Relaxed structures: Fd-3m LaRh2(110) on Cmcm InBr(110)

2 cells of LaRh2(110) on 3 of InBr(110), with [001] along [1-12]; the film is strained by +4.5% and +3.1% in the plane and −3.5% along its normal. The learned potential PET-MAD placed the film on the substrate, for up to three pairs of terminations. DFT then relaxed up to 6 Å on each side of the interface, with the rest of the substrate held and the rest of the film rigid, and the same atoms of each slab alone.

The interface (36 Br, 36 In, 20 La and 40 Rh atoms), relaxed in r2SCAN+rVV10:
132
Lattice="4.5398 6.509 0 -9.0797 6.509 0 0 0 51.2" pbc="T T F"
In -1.139 2.464 6.519
In -5.679 8.973 6.519
In -1.139 8.973 6.519
Br -5.68 6.161 7.385
Br -1.14 6.161 7.385
Br 3.4 6.161 7.385
Br -3.407 2.763 8.58
Br 1.133 2.763 8.58
Br -3.407 9.272 8.58
In -7.931 6.324 9.517
In -3.391 6.324 9.517
In 1.149 6.324 9.517
In -1.125 4.05 10.755
In -5.665 10.559 10.755
In -1.125 10.559 10.755
Br -1.135 1.255 11.661
Br -5.675 7.764 11.661
Br -1.135 7.764 11.661
Br -3.405 4.277 12.945
Br 1.135 4.277 12.945
Br -3.405 10.786 12.945
In -7.945 7.985 13.977
In -3.405 7.985 13.977
In 1.135 7.985 13.977
In -5.675 5.611 14.851
In -1.135 5.611 14.851
In 3.405 5.611 14.851
Br -1.135 2.81 15.883
Br -5.675 9.319 15.883
Br -1.135 9.319 15.883
Br -7.945 5.832 17.167
Br -3.405 5.832 17.167
Br 1.135 5.832 17.167
In -3.405 3.031 18.199
In 1.135 3.031 18.199
In -3.405 9.54 18.199
In -5.675 7.166 19.073
In -1.135 7.166 19.073
In 3.405 7.166 19.073
Br -5.675 4.365 20.105
Br -1.135 4.365 20.105
Br -5.675 10.874 20.105
Br -7.945 7.387 21.389
Br -3.405 7.387 21.389
Br 1.135 7.387 21.389
In -3.405 4.586 22.421
In 1.135 4.586 22.421
In -3.405 11.095 22.421
In -1.135 2.212 23.295
In -5.675 8.721 23.295
In -1.135 8.721 23.295
Br -5.675 5.92 24.326
Br -1.135 5.92 24.326
Br 3.405 5.92 24.326
Br 1.096 2.446 25.529
Br -3.388 9.067 25.585
Br -3.278 2.625 25.752
In -7.953 6.16 26.617
In -3.449 6.292 26.592
In 1.357 6.524 27.131
In -0.93 4.06 27.349
In -5.71 10.361 27.409
In -1.189 10.376 27.784
Br -5.819 7.54 28.175
Br -0.998 7.638 28.712
Br -1.085 0.974 29.368
Br -3.111 4.085 29.42
Br 1.317 4.468 30.145
Br -3.862 9.855 30.07
In -5.396 6.291 30.948
La -0.084 8.926 31.544
Rh 2.158 7.812 31.71
In -2.479 5.784 31.82
In -7.124 8.821 31.808
Rh -2.151 10.625 31.775
La -4.803 12.273 31.839
Rh -6.976 6.525 33.148
La 0.586 5.326 33.175
La -3.879 8.556 33.186
Rh -0.203 1.748 33.305
Rh -4.69 5.032 33.3
Rh -2.325 3.442 33.362
Rh 2.026 7.376 34.326
Rh -6.904 9.163 34.389
Rh -2.522 10.688 34.415
Rh -2.376 5.867 34.497
La -4.282 3.187 35.495
La -8.814 6.506 35.557
La -0.761 3.348 35.733
Rh 2.079 4.984 35.735
La -5.299 6.594 35.718
Rh -0.193 6.643 35.795
Rh -2.462 8.255 35.782
Rh -4.747 9.895 35.77
Rh -2.484 5.776 37.039
Rh 2.123 7.467 36.964
Rh -7.023 9.076 37.019
Rh -2.423 10.73 36.994
Rh -0.207 1.738 38.293
Rh -2.476 3.356 38.293
Rh -4.747 4.992 38.293
La 0.38 5.029 38.293
Rh -7.016 6.611 38.293
La -0.789 8.201 38.294
La -4.16 8.284 38.293
La -5.329 11.456 38.294
Rh -2.458 5.807 39.643
Rh 2.053 7.414 39.567
Rh -6.998 9.062 39.643
Rh -2.487 10.668 39.567
La -0.744 3.341 40.848
La -5.284 6.595 40.848
La -4.189 3.323 40.902
La -8.728 6.577 40.902
Rh 2.125 5.015 40.961
Rh -0.201 6.688 40.961
Rh -2.415 8.269 40.961
Rh -4.741 9.943 40.961
Rh 2.103 7.461 42.126
Rh -2.437 10.716 42.126
Rh -2.439 5.852 42.256
Rh -6.979 9.106 42.256
Rh -0.182 1.806 43.301
Rh -2.408 3.414 43.276
Rh -4.722 5.06 43.301
Rh -6.948 6.668 43.276
La 0.447 5.184 43.43
La -4.093 8.439 43.43
La -0.347 8.859 44.157
La -4.886 12.114 44.157
Rh 2.021 7.469 44.626
Rh -2.519 10.724 44.626

The strained slab of Fd-3m LaRh2(110) alone (20 La and 40 Rh atoms), relaxed in r2SCAN+rVV10:
60
Lattice="4.5398 6.509 0 -9.0797 6.509 0 0 0 26.88" pbc="T T F"
La -4.657 12.517 6.88
Rh 2.4 7.328 7.241
Rh -2.778 11.052 7.251
La -0.53 8.645 8.256
Rh -4.784 4.943 8.641
La 0.762 5.028 8.564
La -4.368 8.72 8.551
Rh -2.521 3.313 8.659
Rh -0.176 1.847 8.761
Rh -6.936 6.702 8.785
Rh -2.479 5.789 9.733
Rh 1.986 7.426 9.804
Rh -6.982 9.13 9.795
Rh -2.454 10.601 9.803
La -8.857 6.407 10.848
Rh -0.245 6.633 11.001
Rh -2.453 8.21 10.995
La -0.756 3.329 11.095
Rh 2.046 4.997 11.121
La -5.315 6.616 11.083
Rh -4.735 9.857 11.125
La -4.16 3.392 11.157
Rh -2.464 5.819 12.349
Rh 2.058 7.452 12.355
Rh -7.032 9.033 12.392
Rh -2.436 10.675 12.355
Rh -0.224 1.719 13.665
Rh -2.493 3.338 13.665
Rh -4.764 4.974 13.665
La 0.362 5.011 13.665
Rh -7.033 6.592 13.665
La -0.806 8.183 13.666
La -4.177 8.266 13.665
La -5.346 11.438 13.666
Rh 2.036 7.396 14.939
Rh -2.504 10.65 14.939
Rh -2.475 5.789 15.015
Rh -7.015 9.043 15.015
La -0.761 3.323 16.22
La -5.301 6.577 16.22
La -4.206 3.305 16.274
Rh 2.108 4.997 16.333
La -8.745 6.559 16.274
Rh -0.218 6.67 16.332
Rh -2.432 8.251 16.333
Rh -4.758 9.925 16.332
Rh 2.086 7.443 17.498
Rh -2.454 10.698 17.498
Rh -2.457 5.834 17.628
Rh -6.996 9.088 17.628
Rh -2.425 3.396 18.648
Rh -6.965 6.65 18.648
Rh -0.2 1.788 18.673
Rh -4.739 5.042 18.673
La 0.43 5.166 18.802
La -4.11 8.421 18.802
La -0.364 8.841 19.529
La -4.903 12.096 19.529
Rh 2.003 7.451 19.998
Rh -2.536 10.706 19.998

The interface (36 Br, 36 In, 20 La and 40 Rh atoms), relaxed in r2SCAN+rVV10:
132
Lattice="4.5398 6.509 0 -9.0797 6.509 0 0 0 50.4" pbc="T T F"
Br -3.417 2.601 6.624
Br 1.123 2.601 6.624
Br -3.417 9.11 6.624
In -7.952 6.478 7.761
In -3.412 6.478 7.761
In 1.128 6.478 7.761
In -1.134 3.89 8.279
In -5.674 10.399 8.279
In -1.134 10.399 8.279
Br -1.141 1.107 9.547
Br -5.681 7.616 9.547
Br -1.141 7.616 9.547
Br -3.414 4.267 10.836
Br 1.125 4.267 10.836
Br -3.414 10.776 10.836
In -7.945 7.985 11.897
In -3.405 7.985 11.897
In 1.135 7.985 11.897
In -5.675 5.611 12.771
In -1.135 5.611 12.771
In 3.405 5.611 12.771
Br -1.135 2.81 13.803
Br -5.675 9.319 13.803
Br -1.135 9.319 13.803
Br -7.945 5.832 15.087
Br -3.405 5.832 15.087
Br 1.135 5.832 15.087
In -3.405 3.031 16.119
In 1.135 3.031 16.119
In -3.405 9.54 16.119
In -5.675 7.166 16.993
In -1.135 7.166 16.993
In 3.405 7.166 16.993
Br -5.675 4.365 18.025
Br -1.135 4.365 18.025
Br -5.675 10.874 18.025
Br -7.945 7.387 19.309
Br -3.405 7.387 19.309
Br 1.135 7.387 19.309
In -3.405 4.586 20.341
In 1.135 4.586 20.341
In -3.405 11.095 20.341
In -1.135 2.212 21.215
In -5.675 8.721 21.215
In -1.135 8.721 21.215
Br -5.675 5.92 22.247
Br -1.135 5.92 22.247
Br 3.405 5.92 22.247
Br 1.135 2.433 23.531
Br -3.405 8.942 23.531
Br 1.135 8.942 23.531
In -7.945 6.141 24.563
In -3.405 6.141 24.563
In 1.135 6.141 24.563
In -1.135 3.767 25.437
In -5.675 10.276 25.437
In -1.135 10.276 25.437
Br -1.232 7.451 26.022
Br -1.054 0.94 26.584
Br -5.776 7.397 26.64
Br 1.324 3.93 27.782
Br -3.355 4.07 27.81
Br -3.336 10.51 27.947
In -7.941 7.263 28.376
Br 0.003 7.061 29.056
In -3.114 5.834 29.816
In -2.825 8.721 29.991
In 1.716 5.141 30.141
Br -5.779 8.868 30.446
Br -0.845 3.485 30.643
In 0.164 0.51 31.165
In -5.52 5.111 31.522
La 0.655 8.412 31.596
Rh -2.736 4.401 32.144
Rh 2.534 6.144 32.331
Rh -6.602 7.457 32.389
Rh -2.138 9.421 32.375
La -4.949 10.309 33.053
La 0.37 3.972 33.504
La -3.256 6.918 33.482
Rh -2.206 1.983 33.804
Rh 0.079 0.455 33.856
Rh -4.617 3.738 33.886
Rh -6.874 5.277 33.871
Rh -2.208 4.455 34.893
Rh 2.32 5.927 34.911
Rh -6.76 7.788 34.897
Rh -2.431 9.282 34.952
La 0.345 8.182 35.846
La -0.665 1.982 36.242
Rh 2.241 3.563 36.178
La -5.06 5.198 36.201
Rh -0.005 5.163 36.246
Rh -4.595 8.446 36.25
La -4.035 11.668 36.235
Rh -2.317 6.818 36.3
Rh -2.307 4.383 37.51
Rh 2.232 6.009 37.51
Rh -6.847 7.638 37.51
Rh -2.308 9.263 37.51
Rh -0.036 0.307 38.811
Rh -2.306 1.943 38.811
Rh -4.576 3.562 38.811
La 0.546 3.607 38.812
Rh -6.846 5.198 38.811
La -0.622 6.779 38.81
La -3.994 6.861 38.812
La -5.162 10.034 38.81
Rh -2.285 4.407 40.162
Rh 2.218 5.978 40.16
Rh -6.825 7.661 40.162
Rh -2.322 9.232 40.16
La -0.625 1.882 41.266
La -5.165 5.136 41.266
La 0.561 8.502 41.261
La -3.979 11.756 41.261
Rh 2.238 3.569 41.482
Rh -0.039 5.2 41.476
Rh -2.301 6.823 41.482
Rh -4.579 8.454 41.476
Rh -2.278 4.426 42.78
Rh 2.206 5.962 42.777
Rh -6.817 7.681 42.78
Rh -2.333 9.216 42.777
Rh -0.04 0.32 43.718
Rh -2.317 1.933 43.703
Rh -4.58 3.575 43.718
Rh -6.857 5.187 43.703
La 0.331 3.398 43.935
La -4.209 6.652 43.935
La -0.443 7.082 43.967
La -4.982 10.336 43.967

The strained slab of Fd-3m LaRh2(110) alone (20 La and 40 Rh atoms), relaxed in r2SCAN+rVV10:
60
Lattice="4.5398 6.509 0 -9.0797 6.509 0 0 0 25.6" pbc="T T F"
Rh -1.825 4.255 7.037
Rh 2.117 6.188 7.036
Rh -6.371 7.51 7.038
Rh -2.431 9.444 7.036
La 0.536 3.499 7.816
La -4.003 6.761 7.827
La -0.288 6.946 7.84
La -4.83 10.206 7.831
Rh 0.122 0.339 8.312
Rh -4.418 3.593 8.311
Rh -2.145 1.968 8.425
Rh -6.684 5.221 8.425
Rh -2.158 4.473 9.54
Rh 2.399 5.971 9.538
Rh -6.697 7.728 9.54
Rh -2.14 9.225 9.538
Rh 0.124 5.227 10.743
Rh -4.416 8.482 10.743
La -0.421 1.975 10.762
Rh 2.396 3.598 10.756
La -4.962 5.227 10.763
Rh -2.144 6.852 10.757
La 0.672 8.477 10.766
La -3.869 11.73 10.765
Rh -2.144 4.413 12.096
Rh 2.395 6.039 12.096
Rh -6.684 7.668 12.096
Rh -2.145 9.293 12.096
Rh 0.127 0.337 13.398
Rh -2.143 1.973 13.397
Rh -4.413 3.592 13.398
La 0.709 3.637 13.399
Rh -6.683 5.228 13.397
La -0.459 6.809 13.397
La -3.831 6.891 13.399
La -4.999 10.064 13.397
Rh -2.122 4.437 14.749
Rh 2.381 6.008 14.747
Rh -6.662 7.691 14.749
Rh -2.159 9.262 14.747
La 0.724 8.532 15.848
La -3.816 11.786 15.848
La -0.463 1.912 15.853
La -5.003 5.166 15.853
Rh 2.401 3.599 16.069
Rh 0.124 5.23 16.062
Rh -2.139 6.853 16.069
Rh -4.416 8.484 16.062
Rh -2.115 4.456 17.366
Rh 2.369 5.992 17.363
Rh -6.655 7.71 17.366
Rh -2.171 9.246 17.363
Rh 0.123 0.35 18.304
Rh -2.155 1.963 18.29
Rh -4.417 3.605 18.304
Rh -6.695 5.217 18.29
La 0.493 3.428 18.521
La -4.047 6.682 18.521
La -0.28 7.112 18.553
La -4.82 10.366 18.553

The interface (36 Br, 36 In, 20 La and 40 Rh atoms), relaxed in r2SCAN+rVV10:
132
Lattice="4.5398 6.509 0 -9.0797 6.509 0 0 0 51.2" pbc="T T F"
Br -3.417 2.601 6.833
Br 1.123 2.601 6.833
Br -3.417 9.11 6.833
In -7.952 6.478 7.971
In -3.412 6.478 7.971
In 1.128 6.478 7.971
In -1.134 3.89 8.489
In -5.674 10.399 8.489
In -1.134 10.399 8.489
Br -1.141 1.107 9.757
Br -5.681 7.616 9.757
Br -1.141 7.616 9.757
Br -3.414 4.267 11.046
Br 1.125 4.267 11.046
Br -3.414 10.776 11.046
In -7.945 7.985 12.107
In -3.405 7.985 12.107
In 1.135 7.985 12.107
In -5.675 5.611 12.981
In -1.135 5.611 12.981
In 3.405 5.611 12.981
Br -1.135 2.81 14.013
Br -5.675 9.319 14.013
Br -1.135 9.319 14.013
Br -7.945 5.832 15.297
Br -3.405 5.832 15.297
Br 1.135 5.832 15.297
In -3.405 3.031 16.329
In 1.135 3.031 16.329
In -3.405 9.54 16.329
In -5.675 7.166 17.203
In -1.135 7.166 17.203
In 3.405 7.166 17.203
Br -5.675 4.365 18.234
Br -1.135 4.365 18.234
Br -5.675 10.874 18.234
Br -7.945 7.387 19.519
Br -3.405 7.387 19.519
Br 1.135 7.387 19.519
In -3.405 4.586 20.55
In 1.135 4.586 20.55
In -3.405 11.095 20.55
In -1.135 2.212 21.425
In -5.675 8.721 21.425
In -1.135 8.721 21.425
Br -5.675 5.92 22.456
Br -1.135 5.92 22.456
Br 3.405 5.92 22.456
Br 1.135 2.433 23.741
Br -3.405 8.942 23.741
Br 1.135 8.942 23.741
In -7.945 6.141 24.772
In -3.405 6.141 24.772
In 1.135 6.141 24.772
In -1.135 3.767 25.646
In -5.675 10.276 25.646
In -1.135 10.276 25.646
Br -0.908 0.932 26.768
Br -5.72 7.467 26.793
Br -1.346 7.46 26.789
Br 1.053 4.093 27.65
Br -3.344 10.617 27.943
Br -3.483 4.123 28.069
In 1.197 6.927 28.601
In -3.84 6.937 28.909
In -8.255 6.559 29.069
Br -6.009 9.82 30.32
Br -0.698 5.343 30.61
In -2.558 2.906 30.738
In 3.375 6.558 31.234
In -6.254 6.954 31.203
Br -1.838 8.87 31.225
La -3.147 6.4 32.597
La 1.066 3.457 32.65
La -4.289 10.069 32.786
La 0.322 7.06 32.888
Rh -3.767 3.596 33.015
Rh -8.256 6.798 33.032
Rh -1.428 2.035 33.061
Rh -5.949 5.183 33.159
Rh 2.932 5.908 33.88
Rh -5.912 7.765 33.909
Rh -1.553 9.193 34.013
Rh -1.523 4.505 34.082
Rh 0.766 5.23 35.302
Rh -3.758 8.477 35.335
Rh -6.057 10.117 35.289
Rh -1.482 6.87 35.363
La 0.233 1.963 35.492
La -4.357 5.293 35.52
La -3.212 11.758 35.459
La 1.375 8.561 35.552
Rh 3.044 6.054 36.567
Rh -6.045 7.714 36.592
Rh -1.478 9.318 36.599
Rh -1.464 4.462 36.654
Rh -1.488 2.011 37.962
Rh -3.758 3.629 37.962
La 1.364 3.674 37.963
Rh -6.028 5.265 37.962
La 0.196 6.846 37.961
Rh -8.298 6.884 37.962
La -3.176 6.928 37.963
La -4.344 10.101 37.961
Rh -1.49 4.449 39.263
Rh 3.051 6.077 39.262
Rh -6.03 7.703 39.263
Rh -1.489 9.332 39.262
La 0.225 2.023 40.601
La -4.315 5.277 40.601
Rh 0.783 5.257 40.633
Rh -1.492 6.888 40.639
Rh -3.757 8.512 40.633
La 1.323 8.503 40.6
Rh -6.032 10.143 40.639
La -3.217 11.757 40.6
Rh -1.461 4.54 41.86
Rh 3.021 5.984 41.862
Rh -6.001 7.794 41.86
Rh -1.518 9.238 41.862
Rh -1.491 1.998 43.055
Rh -3.754 3.625 43.061
Rh -6.031 5.253 43.055
Rh -8.294 6.88 43.061
La 1.194 3.49 43.579
La -3.346 6.744 43.579
La 0.344 7.032 43.57
La -4.196 10.286 43.57
Rh -1.402 4.369 44.314
Rh 2.993 6.135 44.315
Rh -5.942 7.624 44.314
Rh -1.546 9.389 44.315

The strained slab of Fd-3m LaRh2(110) alone (20 La and 40 Rh atoms), relaxed in r2SCAN+rVV10:
60
Lattice="4.5398 6.509 0 -9.0797 6.509 0 0 0 25.6" pbc="T T F"
La -4.159 10.711 6.99
La 1.209 3.613 7.232
La -3.611 6.967 7.175
La 0.101 7.155 7.189
Rh -1.577 2.036 7.431
Rh -3.778 3.768 7.422
Rh -6.164 5.211 7.404
Rh -8.362 6.972 7.393
Rh -1.438 4.514 8.34
Rh 2.964 6.044 8.325
Rh -5.967 7.768 8.3
Rh -1.494 9.212 8.309
Rh 0.784 5.239 9.646
Rh -1.49 6.868 9.646
Rh -3.744 8.535 9.613
Rh -5.998 10.145 9.589
La 0.22 1.935 9.814
La -4.29 5.184 9.806
La 1.408 8.525 9.806
La -3.139 11.778 9.855
Rh 3.062 6.021 10.946
Rh -5.993 7.734 10.939
Rh -1.483 9.287 10.943
Rh -1.462 4.447 10.956
Rh -1.464 1.983 12.291
Rh -3.733 3.602 12.292
La 1.389 3.647 12.293
Rh -6.004 5.238 12.291
La 0.22 6.819 12.291
Rh -8.273 6.856 12.292
La -3.151 6.901 12.293
La -4.32 10.074 12.291
Rh -1.466 4.422 13.592
Rh 3.075 6.05 13.592
Rh -6.006 7.676 13.592
Rh -1.465 9.305 13.592
La 0.25 1.995 14.931
La -4.29 5.25 14.931
La 1.348 8.476 14.929
La -3.192 11.73 14.929
Rh 0.808 5.23 14.963
Rh -1.467 6.861 14.968
Rh -3.732 8.485 14.963
Rh -6.007 10.116 14.968
Rh -1.437 4.512 16.19
Rh 3.046 5.957 16.192
Rh -5.976 7.767 16.19
Rh -1.494 9.211 16.192
Rh -1.466 1.971 17.384
Rh -3.729 3.598 17.391
Rh -6.006 5.226 17.384
Rh -8.269 6.852 17.391
La 1.219 3.462 17.909
La -3.321 6.717 17.909
La 0.368 7.005 17.9
La -4.171 10.259 17.9
Rh -1.377 4.342 18.644
Rh 3.018 6.108 18.644
Rh -5.917 7.597 18.644
Rh -1.522 9.362 18.644
